Relaxed structures: Ta5Al2C3

In Ta5Al2C3, every Al atom was replaced by Ge, Cd, In or Pb. Each began in the structure of Ta5Al2C3, and the atoms and the lattice relaxed within its symmetry.

Ta5Ge2C3 (R-3m), relaxed in PBEsol (VASP):
{"group": "R-3m", "cell": {"a": 3.157, "c": 46.287}, "sites": [["C", "3b", 0, 0, 0.5], ["C", "6c", 0, 0, 0.3612], ["Ge", "6c", 0, 0, 0.0976], ["Ta", "3a", 0, 0, 0], ["Ta", "6c", 0, 0, 0.1922], ["Ta", "6c", 0, 0, 0.2796]]}

Ta5Cd2C3 (R-3m), relaxed in PBEsol (VASP):
{"group": "R-3m", "cell": {"a": 3.131, "c": 50.955}, "sites": [["C", "3b", 0, 0, 0.5], ["C", "6c", 0, 0, 0.3593], ["Cd", "6c", 0, 0, 0.0959], ["Ta", "3a", 0, 0, 0], ["Ta", "6c", 0, 0, 0.1899], ["Ta", "6c", 0, 0, 0.2851]]}

Ta5In2C3 (R-3m), relaxed in PBEsol (VASP):
{"group": "R-3m", "cell": {"a": 3.119, "c": 51.194}, "sites": [["C", "3b", 0, 0, 0.5], ["C", "6c", 0, 0, 0.3588], ["In", "6c", 0, 0, 0.0962], ["Ta", "3a", 0, 0, 0], ["Ta", "6c", 0, 0, 0.1903], ["Ta", "6c", 0, 0, 0.2841]]}

Ta5Pb2C3 (R-3m), relaxed in PBEsol (VASP):
{"group": "R-3m", "cell": {"a": 3.198, "c": 50.616}, "sites": [["C", "3b", 0, 0, 0.5], ["C", "6c", 0, 0, 0.3589], ["Pb", "6c", 0, 0, 0.0963], ["Ta", "3a", 0, 0, 0], ["Ta", "6c", 0, 0, 0.1893], ["Ta", "6c", 0, 0, 0.2852]]}

Ta5Pb2C3 (R-3m), held on the lattice of Ta5Al2C3, relaxed in r2SCAN (VASP):
{"group": "R-3m", "cell": {"a": 3.086, "c": 49.716}, "sites": [["C", "3b", 0, 0, 0.5], ["C", "6c", 0, 0, 0.359], ["Pb", "6c", 0, 0, 0.0965], ["Ta", "3a", 0, 0, 0], ["Ta", "6c", 0, 0, 0.1901], ["Ta", "6c", 0, 0, 0.2837]]}

Ta5Pb2C3 (R-3m), held on the lattice of Ta5Al2C3, relaxed in PBEsol (VASP):
{"group": "R-3m", "cell": {"a": 3.073, "c": 49.503}, "sites": [["C", "3b", 0, 0, 0.5], ["C", "6c", 0, 0, 0.359], ["Pb", "6c", 0, 0, 0.0965], ["Ta", "3a", 0, 0, 0], ["Ta", "6c", 0, 0, 0.1902], ["Ta", "6c", 0, 0, 0.2837]]}
